Relaxed crystal structures

Hg4In5Te (C2/m), relaxed in r2SCAN:
{"group": "C2/m", "cell": {"a": 7.387, "b": 4.201, "c": 18.11, "beta": 97.12}, "sites": [["Hg", "4i", 0.0971, 0, 0.2923], ["Hg", "4i", 0.3005, 0, 0.9015], ["In", "2a", 0, 0, 0], ["In", "4i", 0.2012, 0, 0.6066], ["In", "4i", 0.398, 0, 0.1946], ["Te", "2d", 0, 0.5, 0.5]]}

KAu3In4 (C2/m), relaxed in r2SCAN:
{"group": "C2/m", "cell": {"a": 12.776, "b": 4.535, "c": 6.698, "beta": 95.6}, "sites": [["K", "2a", 0, 0, 0], ["Au", "2d", 0, 0.5, 0.5], ["Au", "4i", 0.3124, 0, 0.7547], ["In", "4i", 0.129, 0, 0.4779], ["In", "4i", 0.3125, 0, 0.1737]]}

Hg4In5Te (C2/m), relaxed in r2SCAN:
{"group": "C2/m", "cell": {"a": 6.906, "b": 21.44, "c": 4.235, "beta": 117.57}, "sites": [["Te", "2a", 0, 0, 0], ["Hg", "4g", 0, 0.2066, 0], ["Hg", "4g", 0, 0.4019, 0], ["In", "2d", 0, 0.5, 0.5], ["In", "4h", 0, 0.1058, 0.5], ["In", "4h", 0, 0.3053, 0.5]]}
